Relaxed point defects in Sc2AlFe3 (P63/mmc)

Each is one defect in a periodic cell, named by the atoms that it adds and removes. Nearby atoms may have rearranged, and its site needn't be the most stable one. Unless it was free, the lattice is the bulk crystal's, which may come from another functional.

One Sc vacancy (Al8Fe24Sc15, net moment 1.1 μB), relaxed in r2SCAN:
47
Lattice="-5.0897 0 8.1716 -5.0897 0 -8.1716 5.0897 -8.8157 0" pbc="T T T"
Fe -1.321 -8.107 -6.1
Fe -2.59 -5.91 -6.105
Fe -3.86 -3.648 -6.113
Fe -5.09 -1.519 -6.107
Sc 0 -5.882 -4.757
Sc -2.548 -1.467 -4.607
Al 0 -8.815 -4.064
Al -2.533 -4.405 -4.077
Sc -2.536 -7.335 -3.551
Sc -5.09 -2.948 -3.527
Fe 0 -7.289 -2.052
Fe -3.849 -5.163 -2.087
Fe -1.23 -5.176 -2.042
Fe 1.23 -5.176 -2.042
Fe -2.551 -2.888 -2.03
Fe -6.412 -0.763 -2.038
Fe -3.768 -0.763 -2.038
Fe -1.316 -0.753 -2.037
Sc -2.631 -7.297 -0.504
Sc 2.631 -7.297 -0.504
Sc -5.09 -3.041 -0.495
Sc 0 -2.941 -0.525
Al 0 -8.812 -0.011
Al -2.532 -4.405 0.006
Al 2.532 -4.405 0.006
Al 0 -0.012 0.009
Sc 0 -5.892 0.511
Sc -7.624 -1.462 0.516
Sc -2.555 -1.462 0.516
Fe -1.332 -8.049 2.028
Fe 1.332 -8.049 2.028
Fe -5.09 -1.538 2.026
Fe -3.769 -8.107 2.071
Fe -2.5 -5.91 2.066
Fe -6.358 -3.618 2.064
Fe -3.822 -3.618 2.064
Fe -1.229 -3.648 2.058
Sc 0 -5.879 3.555
Sc -2.541 -1.467 3.564
Al -2.557 -4.405 4.094
Al -5.09 -0.013 4.062
Sc -2.553 -7.335 4.62
Sc -5.09 -2.955 4.613
Fe 0 -7.315 6.072
Fe -1.241 -5.163 6.084
Fe -2.539 -2.888 6.142
Fe -3.773 -0.753 6.134

One Fe vacancy (Al8Fe23Sc16, net moment 0.8 μB), relaxed in r2SCAN:
47
Lattice="-5.0897 0 8.1716 -5.0897 0 -8.1716 5.0897 -8.8157 0" pbc="T T T"
Fe -1.293 -8.03 -6.129
Fe -2.545 -5.924 -6.129
Fe -3.867 -3.658 -6.129
Fe -5.076 -1.506 -6.129
Sc -0.03 -5.861 -4.568
Sc -2.545 -1.46 -4.597
Al 0.001 -8.81 -4.063
Al -2.545 -4.404 -4.072
Sc -2.545 -7.352 -3.584
Sc -5.091 -2.941 -3.555
Fe 1.228 -5.183 -2.06
Fe -2.545 -2.871 -2.053
Fe -6.412 -0.769 -2.053
Fe 0 -7.29 -2.043
Fe -3.862 -5.183 -2.026
Fe -1.228 -5.183 -2.026
Fe -3.767 -0.769 -2.033
Fe -1.323 -0.769 -2.033
Sc -2.545 -7.385 -0.602
Sc 2.545 -7.352 -0.502
Sc -5.089 -2.941 -0.531
Sc -0.001 -2.941 -0.531
Al -0.001 -8.81 -0.023
Al -2.545 -4.389 -0.013
Sc -5.12 -5.861 0.482
Sc 0.03 -5.861 0.482
Sc -7.635 -1.46 0.511
Sc -2.545 -1.467 0.524
Fe -3.815 -8.15 2.043
Fe -1.275 -8.15 2.043
Fe 1.293 -8.03 2.043
Fe -6.312 -3.658 2.043
Fe -3.869 -3.598 2.043
Fe -1.22 -3.598 2.043
Fe -5.104 -1.506 2.043
Sc 0.03 -5.861 3.603
Sc -2.545 -1.467 3.561
Al -0.001 -8.81 4.109
Al -2.545 -4.389 4.098
Sc -5.089 -2.941 4.616
Sc -2.545 -7.385 4.688
Fe 0 -7.29 6.129
Fe -1.228 -5.183 6.111
Fe -2.545 -2.871 6.139
Fe -3.767 -0.769 6.119
Al 0.001 -8.81 8.149
Al -2.545 -4.404 8.158

One Al vacancy (Al7Fe24Sc16), relaxed in r2SCAN:
47
Lattice="-5.0897 0 8.1716 -5.0897 0 -8.1716 5.0897 -8.8157 0" pbc="T T T"
Fe -1.304 -8.063 -6.103
Fe -2.531 -5.943 -6.144
Fe -3.869 -3.628 -6.141
Fe -5.09 -1.511 -6.098
Sc 0 -5.885 -4.606
Sc -2.552 -1.466 -4.604
Al -2.55 -4.408 -4.086
Al -5.09 -0.003 -4.058
Sc -2.552 -7.35 -3.568
Sc -5.09 -2.94 -3.551
Fe -1.304 -0.753 -2.068
Fe 0 -7.285 -2.037
Fe -3.869 -5.187 -2.03
Fe -1.221 -5.172 -2.046
Fe 1.221 -5.172 -2.046
Fe -2.531 -2.873 -2.028
Fe -6.429 -0.756 -2.019
Fe -3.751 -0.756 -2.019
Sc -2.543 -7.342 -0.536
Sc 2.543 -7.342 -0.536
Sc -5.09 -2.941 -0.523
Sc 0 -2.946 -0.534
Al -2.545 -4.408 0
Al 2.545 -4.408 0
Al -5.09 0 0
Sc -5.09 -5.87 0.533
Sc 0 -5.875 0.522
Sc -7.632 -1.474 0.535
Sc -2.547 -1.474 0.535
Fe -1.339 -8.059 2.019
Fe 1.339 -8.059 2.019
Fe -2.559 -5.943 2.028
Fe -6.311 -3.643 2.046
Fe -3.869 -3.643 2.046
Fe -1.22 -3.628 2.03
Fe -5.09 -1.531 2.037
Fe -3.786 -8.063 2.068
Sc 0 -5.876 3.551
Sc -2.538 -1.466 3.568
Al 0 -8.813 4.058
Al -2.54 -4.408 4.086
Sc -2.538 -7.35 4.604
Sc -5.09 -2.931 4.606
Fe 0 -7.305 6.098
Fe -1.22 -5.187 6.141
Fe -2.558 -2.873 6.144
Fe -3.786 -0.753 6.103
